Relaxed structures: In0.6875Al0.3125As/GaAs0.0625Sb0.9375 on InP(001)

Each layer is strained to the substrate's lattice, and an alloy is one quasirandom cell.

A superlattice of the two layers (Al6As26Ga24In18Sb22), relaxed in r2SCAN:
96
Lattice="8.3226 0 0 0 8.3226 0 0 0 36.8368" pbc="T T T"
In 4.126 4.157 0.649
Al 4.153 0.006 0.743
In 0.037 4.157 0.667
In 0.001 0.006 0.764
As 2.194 0.006 2.221
As 6.123 0.016 2.198
As 6.237 4.146 2.179
As 2.087 4.158 2.259
In 6.203 6.225 3.743
In 2.122 2.083 3.825
In 6.201 2.1 3.797
In 2.125 6.242 3.812
As 8.314 2.076 5.329
As 8.298 6.25 5.282
As 4.195 6.135 5.405
As 4.17 2.187 5.451
Al 4.183 4.182 6.885
In 8.296 4.183 6.881
In 4.189 8.304 6.869
In 8.29 8.304 6.873
As 2.188 4.265 8.315
As 6.128 4.163 8.41
As 2.08 8.222 8.387
As 6.237 0.002 8.483
In 2.12 2.096 9.797
Al 6.205 2.09 9.795
Al 2.116 6.232 9.792
Al 6.209 6.236 9.792
As 8.321 6.21 11.075
As 8.218 2.111 11.17
As 4.167 6.328 11.202
As 4.27 1.994 11.298
In 4.198 4.186 12.741
In 8.286 4.188 12.735
Al 4.183 8.299 12.699
In 8.303 8.296 12.665
As 2.174 8.317 14.112
As 2.078 4.162 14.246
As 6.149 8.295 14.167
As 6.244 4.181 14.352
In 2.099 2.042 15.749
In 6.225 2.015 15.808
In 2.099 6.276 15.757
In 6.225 6.304 15.856
As 0.027 2.033 17.35
As 4.135 2.045 17.387
As 0.037 6.287 17.368
As 4.125 6.274 17.407
Ga 0.01 4.156 18.647
Ga 4.149 4.155 18.69
Ga 0.093 0.003 18.779
Ga 4.07 0.003 18.797
Sb 2.068 4.156 20.243
Sb 6.252 4.159 20.227
As 2.077 0.003 20.255
Sb 6.247 0.001 20.261
Ga 2.077 1.987 21.721
Ga 2.077 6.334 21.714
Ga 6.245 2.086 21.806
Ga 6.245 6.236 21.803
Sb 0.019 2.066 23.338
Sb 4.142 2.066 23.333
Sb 0.021 6.256 23.334
Sb 4.141 6.255 23.329
Ga 0.015 4.162 24.894
Ga 4.148 4.162 24.892
Ga 4.164 8.321 24.917
Ga 8.321 8.321 24.916
Sb 2.078 -0.001 26.478
Sb 6.245 -0.001 26.482
Sb 2.081 4.161 26.473
Sb 6.244 4.161 26.474
Ga 2.077 2.085 28.037
Ga 2.077 6.237 28.037
Ga 6.248 2.07 28.061
Ga 6.248 6.252 28.061
Sb 0.017 2.075 29.631
Sb 4.147 2.064 29.611
Sb 0.017 6.248 29.63
Sb 4.147 6.258 29.61
Ga 4.162 4.162 31.143
Ga 0 4.162 31.193
Ga 0.094 8.322 31.226
Ga 4.073 8.322 31.216
Sb 2.103 4.163 32.729
Sb 6.219 4.163 32.741
As 2.088 8.32 32.681
Sb 6.24 8.321 32.695
Ga 2.102 1.963 34.174
Ga 2.101 6.36 34.183
Ga 6.219 2.058 34.282
Ga 6.219 6.265 34.287
Sb 0.029 2.043 35.746
Sb 4.13 1.962 35.825
Sb 0.027 6.281 35.757
Sb 4.132 6.361 35.836
